Relaxed structures: In0.5Ga0.5As0.9375P0.0625/In0.5Al0.5As0.875P0.125 on InP(001)

Each layer is strained to the substrate's lattice, and an alloy is one quasirandom cell.

A superlattice of the two layers (Al12As44Ga10In26P4), relaxed in r2SCAN:
96
Lattice="8.3226 0 0 0 8.3226 0 0 0 34.8612" pbc="T T T"
In 0.036 4.199 0.719
Ga 4.126 4.206 0.707
In 0.034 8.273 0.702
In 4.139 8.281 0.702
As 6.132 4.185 2.103
As 2.194 4.251 2.22
As 6.247 8.312 2.22
As 2.088 8.223 2.32
In 2.125 2.109 3.735
In 6.193 2.126 3.709
Ga 2.125 6.204 3.711
In 6.207 6.209 3.732
As 0.113 6.137 5.113
As 8.314 2.191 5.223
As 4.054 6.241 5.234
As 4.166 2.075 5.363
Ga 0.04 4.2 6.604
Ga 4.13 4.202 6.638
In 0.034 8.292 6.61
Ga 4.124 8.275 6.654
As 6.256 4.273 7.92
As 2.074 4.171 8.026
As 6.149 8.209 8.027
As 2.172 8.32 8.132
Ga 2.113 2.118 9.418
In 6.209 2.113 9.412
Ga 2.062 6.212 9.438
Ga 6.26 6.206 9.427
P 0 6.238 10.683
As 0.109 2.073 10.798
As 4.16 6.144 10.788
As 4.05 2.186 10.908
In 0.033 4.235 12.254
Ga 4.121 4.209 12.29
In 0.046 8.237 12.263
In 4.12 8.285 12.308
As 6.142 4.166 13.66
As 6.258 0.005 13.78
As 2.175 4.283 13.781
As 2.07 8.2 13.92
In 2.107 2.125 15.275
In 6.207 2.123 15.287
Ga 2.119 6.193 15.32
In 6.208 6.209 15.273
As 0.083 6.117 16.7
As 0.004 2.202 16.808
As 4.083 6.229 16.809
As 4.146 2.087 16.907
Al 4.178 4.188 18.206
Al 8.304 4.193 18.21
In 0.039 8.289 18.172
Al 4.13 8.292 18.175
P 6.236 4.189 19.446
As 2.085 4.257 19.55
As 6.135 8.307 19.554
As 2.198 8.227 19.671
In 6.2 2.158 21.007
In 6.198 6.174 21.048
In 2.116 2.119 21.072
Al 2.117 6.202 21.053
As 0.103 6.234 22.429
As 8.302 2.084 22.542
As 4.047 6.125 22.569
As 4.176 2.192 22.664
In 0.032 8.284 24.042
In 0.037 4.195 24.053
Al 4.127 4.184 24.067
In 4.126 8.297 24.062
As 6.142 4.27 25.455
As 2.183 4.154 25.572
As 6.25 8.225 25.569
As 2.069 0.013 25.689
Al 2.107 6.207 26.946
Al 6.213 6.212 26.932
Al 2.063 2.125 26.99
In 6.247 2.12 26.965
As 8.315 6.119 28.226
P 0.1 2.196 28.333
As 4.168 6.231 28.332
As 4.055 2.086 28.436
In 0.043 0.004 29.672
Al 8.31 4.143 29.693
Al 4.183 4.183 29.735
Al 4.137 8.293 29.708
P 6.253 4.143 30.95
As 6.149 0.017 31.071
As 2.076 4.265 31.055
As 2.193 8.215 31.184
In 6.217 6.164 32.511
In 2.114 2.121 32.569
In 6.204 2.16 32.564
Al 2.107 6.195 32.571
As 0.087 6.228 33.942
As 4.077 6.127 34.043
As 0.005 2.082 34.073
As 4.149 2.192 34.183
